Relaxed structures from a DFT study of a free-standing (011) film of 3 cation layers cut from antipolar orthorhombic (Pbca) ZrO2; indexed on a 10.1 × 5.3 × 5.1 Å cell, bare

They can include metastable forms, forms that only their symmetry keeps from distorting, and reference structures, such as a clean host or a free molecule. Many lattices were held, and may come from another functional. Learned potentials proposed many of the starting structures, and made any amorphous part.

A film (24 O and 12 Zr atoms), relaxed in r2SCAN+rVV10:
36
Lattice="7.3182 0 0 0 10.0684 0 0 0 19.2" pbc="T T F"
O 1.442 7.422 7.012
O 5.027 0.633 7.313
O 1.405 5.024 7.469
O 3.55 3.121 7.644
O 4.999 5.677 7.61
Zr 3.002 6.298 7.713
O 0.992 2.024 7.858
Zr 7.161 6.666 7.915
Zr 3.272 1.167 8.097
Zr 6.865 0.503 8.168
O 6.167 8.417 8.297
O 1.67 9.793 8.304
Zr 1.469 3.617 8.928
Zr 4.88 3.957 9.031
O 6.912 4.842 9.105
O 3.496 7.501 9.286
O 5.978 2.053 9.407
O 2.998 5.042 9.402
O 3.682 0.007 9.8
O 0.697 7.086 9.795
O 3.18 2.466 9.917
O 7.085 9.878 10.098
Zr 1.799 8.988 10.172
Zr 5.211 8.653 10.277
O 0.516 3.382 10.906
O 5.01 4.759 10.899
Zr 7.133 5.538 11.034
Zr 3.409 6.202 11.105
Zr 6.833 1.633 11.286
O 5.689 7.059 11.345
Zr 3.674 1.263 11.489
O 1.68 0.64 11.593
O 3.13 8.155 11.559
O 5.273 10.059 11.736
O 1.653 5.67 11.888
O 5.236 2.39 12.188

A film (24 O and 12 Zr atoms), relaxed in r2SCAN+rVV10:
36
Lattice="7.3182 0 0 0 10.0684 0 0 0 19.3" pbc="T T F"
O 1.515 0.817 7.039
O 6.837 7.445 6.982
O 1.674 5.433 7.191
O 5.502 0.471 7.35
Zr 3.397 0.651 7.669
O 6.61 3.398 7.733
O 4.948 5.434 7.687
O 3.79 8.312 7.705
Zr 7.264 1.492 8.022
O 3.601 2.564 8.012
Zr 7.195 5.777 8.031
Zr 3.122 6.368 8.092
Zr 5.817 8.58 8.13
Zr 4.944 3.708 8.881
O 1.343 7.026 9.219
O 7.152 9.807 9.317
O 5.916 7.16 9.529
O 3.176 0.092 9.552
O 3.493 5.128 9.746
O 0.758 2.125 9.77
O 6.835 4.772 9.984
O 5.329 1.993 10.082
Zr 1.723 8.744 10.419
Zr 3.545 1.335 11.206
Zr 0.851 3.546 11.169
Zr 6.789 0.743 11.27
Zr 6.724 6.527 11.279
O 3.065 7.603 11.295
O 1.724 0.398 11.615
O 2.878 3.278 11.592
Zr 3.271 5.69 11.628
O 0.056 8.433 11.567
O 1.168 5.506 11.949
O 4.992 0.4 12.108
O 7.153 2.409 12.318
O 5.153 5.852 12.26
